Relaxed structures from a DFT study of an adatom of H on free-standing monolayer 1T-HfSe2

They can include metastable forms and reference structures, such as a clean host or a free molecule. Learned potentials proposed many of the starting structures, and made any amorphous part.

A slab (HHf36Se72, net moment 1 μB), relaxed in HSE06:
109
Lattice="22.623 0 0 -11.3115 19.5921 0 0 0 19" pbc="T T F"
Se 1.964 1.135 7.266
Se 5.675 1.102 7.335
Se 9.427 1.097 7.333
Se 13.178 1.101 7.336
Se 16.889 1.135 7.268
Se 20.737 1.062 7.346
Se 0.013 4.359 7.319
Se 3.791 4.366 7.334
Se 7.547 4.359 7.345
Se 11.307 4.358 7.346
Se 15.062 4.365 7.336
Se 18.84 4.359 7.32
Se -1.885 7.622 7.318
Se 1.892 7.621 7.331
Se 5.663 7.617 7.332
Se 9.427 7.615 7.346
Se 13.191 7.617 7.333
Se 16.961 7.621 7.332
Se -3.771 10.886 7.329
Se 0 10.886 7.329
Se 3.774 10.881 7.333
Se 7.543 10.864 7.337
Se 11.311 10.864 7.337
Se 15.08 10.88 7.333
Se 5.659 14.139 7.323
Se 9.427 14.061 7.27
Se 13.194 14.138 7.323
Se -5.654 14.15 7.32
Se -1.885 14.151 7.33
Se 1.884 14.151 7.32
Se -7.531 17.425 7.322
Se -3.767 17.421 7.333
Se -0.003 17.421 7.333
Se 3.762 17.425 7.323
Se 7.565 17.43 7.35
Se 11.288 17.429 7.348
Hf 0.159 0.093 8.785
Hf 18.694 0.094 8.787
Hf 9.426 16.144 8.789
Hf 3.826 0.004 8.895
Hf 7.555 0.002 8.895
Hf 11.297 0.002 8.896
Hf 15.025 0.004 8.897
Hf -1.884 3.274 8.853
Hf 1.917 3.315 8.894
Hf 5.671 3.275 8.906
Hf 9.427 3.272 8.909
Hf 13.182 3.275 8.907
Hf 16.937 3.313 8.896
Hf -3.767 6.538 8.878
Hf -0.002 6.54 8.877
Hf 3.779 6.545 8.894
Hf 7.546 6.53 8.909
Hf 11.308 6.53 8.909
Hf 15.075 6.544 8.895
Hf -5.652 9.799 8.887
Hf -1.885 9.799 8.886
Hf 1.882 9.8 8.885
Hf 5.649 9.784 8.895
Hf 9.427 9.78 8.909
Hf 13.204 9.784 8.896
Hf 7.514 13.012 8.898
Hf 11.338 13.011 8.898
Hf -7.533 13.062 8.881
Hf -3.769 13.062 8.888
Hf -0.002 13.061 8.887
Hf 3.763 13.063 8.88
Hf -9.421 16.324 8.856
Hf -5.652 16.322 8.88
Hf -1.885 16.324 8.887
Hf 1.88 16.322 8.881
Hf 5.65 16.325 8.858
Se 9.428 18.506 10.27
Se 0.01 2.173 10.413
Se 3.777 2.182 10.448
Se 15.076 2.182 10.45
Se 18.844 2.173 10.415
Se -1.885 5.432 10.431
Se -3.768 8.707 10.443
Se -0.001 8.707 10.442
Se -5.656 11.976 10.444
Se -1.885 11.974 10.449
Se 1.886 11.976 10.444
Se -7.551 15.246 10.434
Se -3.773 15.239 10.444
Se 0.002 15.239 10.444
Se 3.78 15.245 10.434
Se 7.551 15.234 10.418
Se 11.303 15.234 10.418
Se -9.426 18.517 10.415
Se 5.656 18.517 10.417
Se 7.544 2.173 10.461
Se 11.309 2.174 10.462
Se 5.653 5.448 10.461
Se 9.426 5.444 10.474
Se 13.2 5.448 10.462
Se 1.882 5.452 10.459
Se 16.971 5.451 10.46
Se 3.764 8.713 10.454
Se 7.536 8.709 10.462
Se 11.318 8.709 10.463
Se 15.09 8.713 10.455
Se 5.647 11.973 10.462
Se 9.427 11.967 10.451
Se 13.206 11.973 10.462
Se -5.651 18.498 10.46
Se -1.886 18.497 10.455
Se 1.88 18.498 10.461
H 9.432 18.509 11.734

A slab (HHf36Se72, net moment 1 μB), relaxed in HSE06:
109
Lattice="22.623 0 0 -11.3115 19.5921 0 0 0 19" pbc="T T F"
Se 20.682 1.122 7.733
Se 1.897 1.067 7.827
Se 5.688 1.112 7.806
Se 9.431 1.097 7.824
Se 13.195 1.095 7.813
Se 16.957 1.097 7.809
Se -0.006 4.353 7.8
Se 3.779 4.353 7.816
Se 7.545 4.357 7.825
Se 11.311 4.358 7.829
Se 15.078 4.357 7.819
Se 18.842 4.359 7.812
Se -1.891 7.619 7.813
Se 1.886 7.618 7.806
Se 5.66 7.617 7.818
Se 9.429 7.618 7.825
Se 13.194 7.619 7.83
Se 16.962 7.618 7.816
Se -3.777 10.884 7.814
Se -0.002 10.885 7.809
Se 3.771 10.883 7.808
Se 7.545 10.881 7.816
Se 11.311 10.88 7.824
Se 15.078 10.878 7.826
Se -5.664 14.149 7.82
Se 5.656 14.15 7.801
Se 9.431 14.143 7.811
Se 13.194 14.113 7.805
Se -1.889 14.152 7.808
Se 1.883 14.151 7.806
Se -7.566 17.431 7.839
Se -3.774 17.424 7.819
Se -0.003 17.422 7.811
Se 3.767 17.421 7.807
Se 7.538 17.422 7.794
Se 11.336 17.418 7.824
Hf 22.484 0.08 9.206
Hf 3.85 0.055 9.334
Hf 13.189 16.233 9.333
Hf 7.569 0.002 9.389
Hf 11.316 0.001 9.378
Hf 15.067 0.002 9.368
Hf 18.8 0 9.372
Hf -1.911 3.311 9.376
Hf 1.885 3.275 9.36
Hf 5.668 3.291 9.393
Hf 9.435 3.269 9.391
Hf 13.199 3.267 9.384
Hf 16.962 3.269 9.379
Hf -3.779 6.543 9.373
Hf 0 6.532 9.36
Hf 3.767 6.537 9.367
Hf 7.546 6.536 9.383
Hf 11.317 6.528 9.389
Hf 15.082 6.529 9.386
Hf -5.654 9.792 9.382
Hf -1.886 9.797 9.368
Hf 1.881 9.799 9.366
Hf 5.652 9.798 9.369
Hf 9.425 9.79 9.382
Hf 13.199 9.788 9.391
Hf -7.529 13.037 9.39
Hf 11.295 13.04 9.391
Hf -3.768 13.061 9.37
Hf -0.003 13.063 9.366
Hf 3.766 13.064 9.363
Hf 7.534 13.061 9.362
Hf -5.655 16.327 9.369
Hf -1.884 16.325 9.368
Hf 1.884 16.327 9.364
Hf 5.655 16.327 9.354
Hf 9.417 16.322 9.354
Se -0.008 2.138 10.886
Se 3.765 2.178 10.935
Se 7.544 2.179 10.943
Se 11.315 2.173 10.945
Se 15.084 2.171 10.934
Se 18.853 2.175 10.932
Se -1.88 5.443 10.938
Se 1.883 5.436 10.923
Se 9.425 5.445 10.945
Se 13.2 5.441 10.948
Se 16.973 5.443 10.937
Se 5.65 5.451 10.943
Se -3.762 8.708 10.935
Se 0.001 8.704 10.925
Se 3.767 8.708 10.925
Se 7.535 8.712 10.939
Se 11.308 8.709 10.945
Se 15.087 8.707 10.947
Se -5.647 11.973 10.945
Se -1.883 11.975 10.925
Se 1.885 11.974 10.923
Se 5.654 11.978 10.923
Se 9.415 11.976 10.94
Se 13.196 11.972 10.942
Se -7.542 15.234 10.929
Se -3.774 15.241 10.93
Se 0.001 15.237 10.923
Se 3.774 15.24 10.92
Se 7.545 15.245 10.917
Se 11.307 15.246 10.932
Se -5.65 18.508 10.929
Se -1.879 18.496 10.943
Se 1.89 18.497 10.931
Se 5.657 18.498 10.933
Se 9.454 18.529 10.882
Se -9.196 18.372 11.122
H -10.491 19.123 11.267

A slab (HHf36Se72, charge -1), relaxed in r2SCAN+rVV10:
109
Lattice="22.5286 0 0 -11.2643 19.5103 0 0 0 19" pbc="T T F"
Se 11.265 4.332 7.549
Se 9.384 7.59 7.548
Se 13.145 7.59 7.548
Se 5.602 1.072 7.626
Se 9.38 1.077 7.565
Se 13.152 1.077 7.565
Se 16.931 1.071 7.627
Se 0.003 4.314 7.644
Se 3.727 4.314 7.629
Se 7.488 4.323 7.572
Se 15.041 4.324 7.571
Se 18.802 4.316 7.625
Se -1.865 7.577 7.584
Se 1.868 7.576 7.585
Se 5.621 7.584 7.563
Se 16.908 7.584 7.563
Se -3.75 10.842 7.559
Se 0.001 10.838 7.563
Se 3.752 10.843 7.56
Se 7.509 10.853 7.563
Se 11.265 10.865 7.57
Se 15.022 10.851 7.563
Se -5.636 14.107 7.584
Se -1.878 14.094 7.563
Se 1.882 14.094 7.564
Se 5.638 14.107 7.586
Se 9.392 14.129 7.628
Se 13.139 14.126 7.626
Se -3.768 17.34 7.586
Se 0.002 17.34 7.562
Se 3.772 17.34 7.587
Se -7.528 17.353 7.641
Se 7.532 17.355 7.644
Se 1.794 1.039 7.809
Se 20.736 1.037 7.808
Se 11.264 17.438 7.808
Hf 7.496 -0.001 9.14
Hf 11.265 0.002 9.115
Hf 15.035 -0.001 9.141
Hf 9.383 3.249 9.108
Hf 13.147 3.249 9.106
Hf -3.745 6.492 9.138
Hf 3.746 6.492 9.141
Hf 7.505 6.502 9.105
Hf 11.265 6.504 9.1
Hf 15.026 6.502 9.105
Hf -5.631 9.755 9.112
Hf -1.878 9.752 9.123
Hf 1.88 9.752 9.122
Hf 5.633 9.755 9.11
Hf 9.387 9.761 9.105
Hf 13.145 9.76 9.104
Hf -7.513 13.021 9.14
Hf -3.757 13.008 9.122
Hf 0.002 13.008 9.116
Hf 3.76 13.01 9.124
Hf 7.514 13.02 9.14
Hf -1.878 16.263 9.124
Hf 1.882 16.263 9.126
Hf -1.857 3.23 9.24
Hf 1.86 3.231 9.241
Hf 5.618 3.243 9.167
Hf 16.912 3.243 9.164
Hf 0.001 6.494 9.172
Hf 11.267 13.022 9.165
Hf -9.396 16.285 9.236
Hf -5.64 16.263 9.171
Hf 5.644 16.268 9.174
Hf 9.399 16.281 9.24
Hf -7.536 19.503 9.238
Hf 7.543 19.506 9.24
Hf 0.003 0.001 9.649
Se 7.533 2.172 10.694
Se 11.266 2.173 10.666
Se 14.998 2.174 10.692
Se 5.648 5.438 10.692
Se 9.392 5.423 10.659
Se 13.139 5.423 10.659
Se 16.883 5.438 10.691
Se -1.895 5.479 10.739
Se 1.895 5.479 10.741
Se -3.76 8.687 10.678
Se 0.001 8.697 10.691
Se 3.762 8.688 10.678
Se 7.513 8.671 10.664
Se 11.265 8.667 10.658
Se 15.017 8.671 10.664
Se -5.621 11.912 10.678
Se -1.873 11.926 10.675
Se 1.875 11.926 10.675
Se 5.624 11.912 10.679
Se 9.38 11.902 10.691
Se 13.151 11.902 10.692
Se -7.467 15.131 10.739
Se 7.47 15.133 10.741
Se -3.733 15.163 10.691
Se 0.001 15.172 10.676
Se 3.736 15.163 10.693
Se -5.574 18.413 10.738
Se -1.86 18.425 10.68
Se 1.864 18.425 10.681
Se 5.576 18.412 10.74
Se 3.793 2.186 10.782
Se 18.737 2.193 10.78
Se 11.267 15.13 10.781
Se 0 2.395 10.903
Se -9.188 18.312 10.9
Se 9.198 18.318 10.901
H 0.016 0.005 11.452

A slab (HHf36Se72, charge -1), relaxed in HSE06:
109
Lattice="22.623 0 0 -11.3115 19.5921 0 0 0 19" pbc="T T F"
Se 9.419 1.081 7.55
Se 13.206 1.081 7.549
Se 11.313 4.349 7.534
Se 5.647 7.615 7.546
Se 9.424 7.622 7.533
Se 13.201 7.622 7.533
Se 16.978 7.615 7.545
Se -3.766 10.887 7.539
Se 0.002 10.882 7.54
Se 3.769 10.887 7.539
Se 7.541 10.896 7.547
Se 15.084 10.896 7.546
Se -1.887 14.153 7.542
Se 1.89 14.153 7.543
Se 0.002 17.412 7.543
Se 5.624 1.074 7.611
Se 17.001 1.073 7.61
Se 0.002 4.331 7.62
Se 3.743 4.331 7.609
Se 7.521 4.341 7.556
Se 15.104 4.341 7.555
Se 18.882 4.332 7.607
Se -1.874 7.608 7.562
Se 1.877 7.607 7.562
Se 11.313 10.91 7.555
Se -5.66 14.165 7.565
Se 5.663 14.165 7.566
Se 9.432 14.187 7.61
Se 13.193 14.187 7.61
Se -7.559 17.427 7.623
Se -3.784 17.413 7.567
Se 3.787 17.412 7.567
Se 7.561 17.426 7.623
Se 1.796 1.036 7.798
Se 20.83 1.035 7.798
Se 11.312 17.521 7.799
Hf 11.313 0 9.097
Hf 5.643 3.257 9.148
Hf 9.423 3.261 9.092
Hf 13.202 3.261 9.092
Hf 16.983 3.256 9.146
Hf -3.759 6.518 9.119
Hf 0.001 6.52 9.148
Hf 3.761 6.519 9.121
Hf 7.537 6.529 9.091
Hf 11.313 6.531 9.084
Hf 15.09 6.529 9.09
Hf -5.654 9.796 9.092
Hf -1.885 9.792 9.101
Hf 1.888 9.793 9.101
Hf 5.657 9.796 9.093
Hf 9.426 9.802 9.091
Hf 13.2 9.802 9.09
Hf -7.545 13.077 9.123
Hf -3.773 13.062 9.103
Hf 0.001 13.061 9.092
Hf 3.776 13.062 9.103
Hf 7.547 13.075 9.122
Hf 11.313 13.077 9.148
Hf -1.886 16.33 9.105
Hf 1.889 16.33 9.106
Hf -3.785 19.589 9.124
Hf 3.787 19.589 9.124
Hf -1.863 3.241 9.219
Hf 1.867 3.241 9.22
Hf -5.664 16.331 9.152
Hf 5.666 16.333 9.153
Hf -9.436 16.356 9.221
Hf 9.438 16.354 9.222
Hf -7.57 19.585 9.222
Hf 7.574 19.586 9.221
Hf 0.001 0 9.664
Se 9.432 5.445 10.643
Se 13.195 5.445 10.643
Se 7.544 8.707 10.648
Se 11.313 8.703 10.643
Se 15.082 8.707 10.647
Se 7.564 2.18 10.677
Se 11.313 2.18 10.651
Se 15.062 2.181 10.676
Se -1.901 5.502 10.718
Se 1.903 5.503 10.719
Se 5.67 5.46 10.675
Se 16.956 5.46 10.673
Se -3.773 8.723 10.657
Se 0.001 8.732 10.668
Se 3.776 8.724 10.658
Se -5.643 11.961 10.659
Se -1.88 11.975 10.653
Se 1.882 11.975 10.653
Se 5.646 11.961 10.66
Se 9.419 11.952 10.675
Se 13.206 11.953 10.675
Se -7.497 15.194 10.721
Se -3.748 15.225 10.672
Se 0.001 15.232 10.655
Se 3.75 15.225 10.673
Se 7.499 15.193 10.722
Se -5.595 18.488 10.722
Se -1.868 18.5 10.662
Se 1.871 18.5 10.663
Se 5.598 18.488 10.722
Se 3.809 2.199 10.762
Se 18.816 2.199 10.761
Se 11.313 15.195 10.763
Se 0 2.416 10.889
Se -9.218 18.384 10.891
Se 9.221 18.385 10.891
H 0.004 0.001 11.467

A slab (HHf36Se72, charge -2, net moment 1 μB), relaxed in r2SCAN+rVV10:
109
Lattice="22.5286 0 0 -11.2643 19.5103 0 0 0 19" pbc="T T F"
Se 5.604 1.075 7.63
Se 9.381 1.081 7.574
Se 13.152 1.08 7.569
Se 16.933 1.072 7.632
Se 0.003 4.313 7.646
Se 3.73 4.316 7.632
Se 7.492 4.327 7.585
Se 11.266 4.335 7.557
Se 15.042 4.326 7.581
Se 18.805 4.317 7.627
Se -1.863 7.577 7.59
Se 1.871 7.575 7.587
Se 5.626 7.584 7.576
Se 9.387 7.591 7.559
Se 13.149 7.593 7.563
Se 16.908 7.586 7.567
Se -3.749 10.843 7.567
Se 0.002 10.837 7.561
Se 3.756 10.842 7.567
Se 7.512 10.85 7.569
Se 11.268 10.866 7.584
Se 15.022 10.851 7.569
Se -5.636 14.108 7.592
Se -1.879 14.094 7.562
Se 1.884 14.096 7.567
Se 5.641 14.107 7.586
Se 9.395 14.127 7.632
Se 13.14 14.127 7.63
Se -3.769 17.342 7.587
Se 0.003 17.342 7.567
Se 3.773 17.342 7.586
Se -7.526 17.356 7.645
Se 7.532 17.356 7.644
Se 1.798 1.04 7.805
Se 20.736 1.039 7.801
Se 11.268 17.438 7.802
Hf 7.496 -0.002 9.146
Hf 11.266 0.002 9.121
Hf 15.035 0 9.147
Hf 9.387 3.25 9.121
Hf 13.148 3.251 9.118
Hf -3.746 6.495 9.145
Hf 7.509 6.503 9.123
Hf 11.269 6.506 9.115
Hf 15.028 6.504 9.119
Hf -5.63 9.756 9.123
Hf -1.879 9.752 9.128
Hf 1.88 9.755 9.128
Hf 5.635 9.756 9.123
Hf 9.39 9.759 9.121
Hf 13.148 9.761 9.121
Hf -7.511 13.018 9.15
Hf -3.758 13.007 9.129
Hf 0 13.007 9.117
Hf 3.759 13.009 9.126
Hf 7.515 13.019 9.146
Hf -1.878 16.262 9.129
Hf 1.88 16.262 9.128
Hf 18.807 0 9.24
Hf -1.856 3.235 9.241
Hf 1.863 3.232 9.243
Hf 5.622 3.244 9.176
Hf 16.913 3.246 9.169
Hf 0.002 6.496 9.175
Hf 3.749 6.496 9.151
Hf 11.267 13.02 9.174
Hf -9.396 16.281 9.241
Hf -5.641 16.264 9.176
Hf 5.644 16.267 9.174
Hf 9.398 16.284 9.236
Hf -7.538 19.504 9.239
Hf 0.003 0.002 9.638
Se 7.532 2.171 10.707
Se 11.266 2.171 10.676
Se 15.001 2.173 10.704
Se 5.647 5.437 10.708
Se 9.393 5.422 10.674
Se 13.141 5.422 10.678
Se 16.885 5.435 10.699
Se -1.893 5.476 10.748
Se 1.894 5.475 10.746
Se -3.757 8.686 10.692
Se 0 8.694 10.695
Se 3.76 8.688 10.692
Se 7.513 8.671 10.679
Se 11.267 8.667 10.68
Se 15.018 8.669 10.678
Se -5.619 11.912 10.694
Se -1.873 11.925 10.679
Se 1.874 11.926 10.683
Se 5.622 11.913 10.685
Se 9.381 11.905 10.706
Se 13.15 11.904 10.703
Se 7.471 15.134 10.746
Se -3.735 15.164 10.696
Se 0.001 15.171 10.684
Se 3.735 15.163 10.694
Se -5.577 18.415 10.743
Se -1.861 18.424 10.69
Se 1.864 18.424 10.685
Se 5.577 18.413 10.745
Se 3.791 2.188 10.786
Se 18.737 2.189 10.784
Se -7.468 15.133 10.75
Se 11.264 15.135 10.784
Se 0.001 2.391 10.905
Se -9.192 18.316 10.903
Se 9.197 18.317 10.898
H 0.003 -0.002 11.443

A slab (HHf36Se72, net moment 1 μB), relaxed in HSE06:
109
Lattice="22.623 0 0 -11.3115 19.5921 0 0 0 19" pbc="T T F"
Se 9.419 1.084 7.542
Se 13.209 1.084 7.545
Se 11.315 4.351 7.539
Se 9.425 7.621 7.547
Se 13.203 7.62 7.544
Se -3.766 10.884 7.541
Se 0.004 10.878 7.544
Se 3.773 10.883 7.549
Se -1.886 14.149 7.537
Se 1.893 14.148 7.541
Se 0.003 17.411 7.533
Se 5.621 1.076 7.608
Se 17.006 1.075 7.615
Se 0.002 4.33 7.631
Se 3.742 4.334 7.617
Se 7.521 4.344 7.561
Se 15.107 4.342 7.562
Se 18.884 4.331 7.618
Se -1.874 7.606 7.569
Se 1.879 7.606 7.572
Se 5.649 7.615 7.56
Se 16.978 7.613 7.554
Se 7.542 10.893 7.561
Se 11.312 10.907 7.568
Se 15.083 10.893 7.553
Se -5.662 14.162 7.563
Se 5.666 14.161 7.572
Se 9.432 14.184 7.621
Se 13.191 14.185 7.616
Se -7.563 17.427 7.624
Se -3.786 17.412 7.558
Se 3.79 17.411 7.564
Se 7.565 17.426 7.631
Se 1.795 1.038 7.802
Se 20.828 1.038 7.805
Se 11.311 17.519 7.806
Hf 7.526 -0.002 9.117
Hf 11.312 0.001 9.089
Hf 9.423 3.262 9.094
Hf 13.202 3.261 9.097
Hf -3.759 6.519 9.13
Hf 3.762 6.519 9.134
Hf 7.537 6.529 9.105
Hf 11.313 6.531 9.096
Hf 15.089 6.529 9.103
Hf -5.655 9.796 9.1
Hf -1.887 9.793 9.107
Hf 1.888 9.794 9.111
Hf 5.657 9.795 9.11
Hf 9.426 9.801 9.109
Hf 13.199 9.801 9.104
Hf -7.546 13.076 9.127
Hf -3.774 13.063 9.102
Hf 0 13.062 9.091
Hf 3.775 13.063 9.11
Hf 7.547 13.075 9.136
Hf -5.665 16.332 9.148
Hf -1.888 16.331 9.097
Hf 1.888 16.331 9.1
Hf 3.787 19.59 9.122
Hf -1.863 3.242 9.234
Hf 1.867 3.244 9.232
Hf 5.643 3.258 9.153
Hf 16.982 3.257 9.157
Hf 0.001 6.522 9.157
Hf 11.312 13.076 9.161
Hf 5.665 16.333 9.156
Hf -9.435 16.356 9.23
Hf 9.437 16.354 9.235
Hf -7.571 19.586 9.227
Hf 7.574 19.586 9.234
Hf 0 0.002 9.664
Se 7.564 2.178 10.678
Se 11.311 2.177 10.652
Se 15.059 2.179 10.682
Se 9.431 5.442 10.656
Se 13.194 5.443 10.655
Se -1.902 5.507 10.731
Se 1.9 5.506 10.733
Se 5.669 5.459 10.688
Se 16.955 5.461 10.687
Se -3.775 8.727 10.668
Se -0.002 8.736 10.68
Se 3.772 8.726 10.675
Se 7.542 8.706 10.667
Se 11.314 8.702 10.66
Se 15.083 8.708 10.661
Se -5.643 11.965 10.665
Se -1.882 11.98 10.656
Se 1.878 11.979 10.661
Se 5.641 11.964 10.675
Se 9.417 11.954 10.693
Se 13.208 11.954 10.688
Se -7.495 15.197 10.726
Se -3.748 15.229 10.669
Se -0.002 15.237 10.652
Se 3.745 15.229 10.676
Se 7.493 15.197 10.734
Se -5.594 18.489 10.72
Se -1.87 18.501 10.656
Se 1.866 18.501 10.659
Se 5.591 18.489 10.727
Se 3.811 2.2 10.77
Se 18.814 2.201 10.775
Se 11.312 15.195 10.775
Se 0.002 2.418 10.901
Se -9.22 18.388 10.895
Se 9.221 18.386 10.901
H 0.004 0.003 11.467

A slab (HHf36Se72, charge -1), relaxed in HSE06:
109
Lattice="22.623 0 0 -11.3115 19.5921 0 0 0 19" pbc="T T F"
Se 1.963 1.133 7.264
Se 5.676 1.102 7.345
Se 9.427 1.095 7.336
Se 13.178 1.102 7.345
Se 16.893 1.133 7.265
Se 0.013 4.361 7.33
Se 3.793 4.365 7.345
Se 15.061 4.364 7.345
Se 18.841 4.361 7.331
Se -1.885 7.622 7.328
Se 1.892 7.622 7.345
Se 5.662 7.616 7.336
Se 13.192 7.616 7.336
Se 16.963 7.621 7.345
Se -3.77 10.885 7.345
Se 0 10.885 7.345
Se 3.772 10.879 7.345
Se 7.543 10.861 7.345
Se 11.311 10.861 7.345
Se 15.082 10.879 7.345
Se -5.653 14.149 7.328
Se -1.884 14.15 7.345
Se 1.884 14.149 7.328
Se 5.657 14.136 7.33
Se 9.427 14.061 7.264
Se 13.197 14.136 7.33
Se -7.528 17.423 7.33
Se -3.765 17.419 7.345
Se -0.004 17.419 7.345
Se 3.76 17.423 7.33
Se 20.738 1.068 7.354
Se 7.547 4.357 7.354
Se 11.307 4.357 7.354
Se 9.427 7.614 7.355
Se 7.559 17.425 7.355
Se 11.294 17.426 7.355
Hf 0.158 0.092 8.797
Hf 18.696 0.091 8.799
Hf 9.426 16.145 8.798
Hf 3.823 0.004 8.902
Hf 7.554 0.001 8.905
Hf 11.299 0.002 8.906
Hf 15.031 0.005 8.902
Hf -1.883 3.269 8.862
Hf 1.916 3.308 8.902
Hf 5.67 3.273 8.915
Hf 9.427 3.271 8.917
Hf 13.184 3.274 8.915
Hf 16.939 3.307 8.903
Hf -3.768 6.534 8.893
Hf -0.001 6.535 8.892
Hf 3.779 6.542 8.905
Hf 7.546 6.528 8.917
Hf 11.308 6.529 8.917
Hf 15.076 6.541 8.906
Hf -5.653 9.798 8.901
Hf -1.885 9.796 8.902
Hf 1.884 9.798 8.901
Hf 5.651 9.784 8.905
Hf 9.427 9.781 8.916
Hf 13.203 9.785 8.905
Hf 7.519 13.014 8.902
Hf 11.334 13.015 8.902
Hf -7.536 13.062 8.893
Hf -3.77 13.062 8.902
Hf 0.001 13.062 8.902
Hf 3.767 13.062 8.892
Hf -9.423 16.325 8.863
Hf -5.653 16.324 8.892
Hf -1.885 16.325 8.9
Hf 1.884 16.324 8.893
Hf 5.653 16.325 8.863
Se 9.427 18.504 10.27
Se 0.011 2.174 10.424
Se 18.844 2.174 10.424
Se -1.884 5.429 10.444
Se -7.552 15.246 10.444
Se 3.782 15.245 10.444
Se 7.55 15.231 10.425
Se 11.304 15.231 10.424
Se -9.423 18.515 10.424
Se 5.654 18.514 10.425
Se 3.779 2.182 10.458
Se 7.544 2.173 10.471
Se 11.31 2.173 10.471
Se 15.075 2.182 10.458
Se 1.884 5.448 10.477
Se 5.654 5.447 10.471
Se 9.427 5.443 10.489
Se 13.2 5.447 10.471
Se 16.97 5.448 10.478
Se -3.769 8.706 10.457
Se 0 8.706 10.456
Se 3.765 8.712 10.465
Se 7.537 8.708 10.471
Se 11.317 8.708 10.471
Se 15.09 8.712 10.465
Se -5.657 11.975 10.457
Se -1.884 11.973 10.468
Se 1.888 11.975 10.457
Se 5.651 11.972 10.477
Se 9.427 11.965 10.458
Se 13.203 11.973 10.477
Se -3.772 15.239 10.456
Se 0.003 15.239 10.457
Se -5.651 18.499 10.477
Se -1.885 18.496 10.464
Se 1.882 18.5 10.477
H 9.425 18.506 11.736

A slab (HHf36Se72, charge +1), relaxed in rev-vdW-DF2:
109
Lattice="22.4991 0 0 -11.2495 19.4848 0 0 0 19" pbc="T T F"
H 20.625 1.087 7.258
Se 5.627 1.098 8.518
Se 9.376 1.098 8.51
Se 13.123 1.099 8.521
Se 7.496 4.334 8.537
Se 11.255 4.334 8.539
Se -1.875 7.574 8.523
Se 1.888 7.572 8.519
Se 5.626 7.572 8.537
Se 9.376 7.577 8.536
Se 13.125 7.572 8.539
Se 16.861 7.571 8.521
Se -3.758 10.82 8.491
Se 0.009 10.82 8.491
Se 3.762 10.818 8.509
Se 7.505 10.827 8.536
Se 11.246 10.827 8.537
Se 14.988 10.817 8.51
Se -5.633 14.067 8.489
Se -1.874 14.073 8.475
Se 1.884 14.068 8.491
Se 5.636 14.064 8.518
Se 13.113 14.064 8.517
Se -7.502 17.323 8.52
Se -3.748 17.331 8.49
Se 0.001 17.331 8.492
Se 3.752 17.322 8.522
Se 1.863 1.073 8.579
Se 16.884 1.074 8.58
Se -0.014 4.327 8.579
Se 3.738 4.324 8.554
Se 15.012 4.324 8.557
Se 18.763 4.326 8.58
Se 9.374 14.088 8.552
Se 7.496 17.334 8.578
Se 11.253 17.336 8.578
Se 20.625 1.082 8.742
Hf 3.817 0.001 10.095
Hf 7.519 0.002 10.082
Hf 11.232 0.002 10.085
Hf 14.934 0 10.097
Hf 5.631 3.261 10.121
Hf 9.375 3.256 10.111
Hf 13.118 3.26 10.124
Hf 3.763 6.495 10.122
Hf 7.505 6.498 10.113
Hf 11.246 6.498 10.115
Hf 14.987 6.495 10.125
Hf -3.781 6.552 10.097
Hf 0.033 6.552 10.096
Hf 5.632 9.739 10.109
Hf 9.375 9.739 10.112
Hf 13.119 9.739 10.111
Hf -5.634 9.758 10.084
Hf -1.875 9.762 10.063
Hf 1.885 9.758 10.083
Hf -7.491 12.975 10.082
Hf -3.745 12.993 10.052
Hf -0.004 12.993 10.053
Hf 3.741 12.974 10.083
Hf 7.506 12.978 10.12
Hf 11.244 12.979 10.12
Hf -9.342 16.183 10.093
Hf -5.608 16.228 10.06
Hf -1.875 16.233 10.052
Hf 1.856 16.227 10.064
Hf 5.59 16.181 10.095
Hf 1.883 3.253 10.156
Hf 16.865 3.252 10.159
Hf -1.875 3.437 10.242
Hf 9.374 16.226 10.155
Hf -11.085 19.391 10.244
Hf 7.336 19.389 10.241
Se -1.875 11.92 11.636
Se -3.74 15.15 11.635
Se -0.01 15.149 11.637
Se 18.776 2.149 11.687
Se -0.025 2.151 11.689
Se 3.765 2.152 11.696
Se 7.506 2.153 11.675
Se 11.244 2.154 11.677
Se 14.986 2.152 11.699
Se 1.871 5.432 11.697
Se 5.627 5.414 11.696
Se 9.374 5.412 11.689
Se 13.122 5.415 11.699
Se 16.879 5.432 11.699
Se -1.874 5.523 11.742
Se -3.747 8.693 11.664
Se -0.001 8.693 11.664
Se 3.743 8.672 11.675
Se 7.499 8.661 11.688
Se 11.251 8.662 11.689
Se 15.007 8.673 11.677
Se -5.611 11.916 11.653
Se 1.862 11.916 11.653
Se 5.612 11.909 11.674
Se 9.375 11.905 11.694
Se 13.138 11.911 11.674
Se -7.471 15.141 11.661
Se 3.722 15.14 11.664
Se 7.481 15.149 11.695
Se 11.269 15.15 11.695
Se -9.277 18.346 11.74
Se 5.529 18.346 11.741
Se -5.597 18.385 11.662
Se -1.875 18.387 11.653
Se 1.848 18.385 11.665
Se 9.374 18.433 11.687
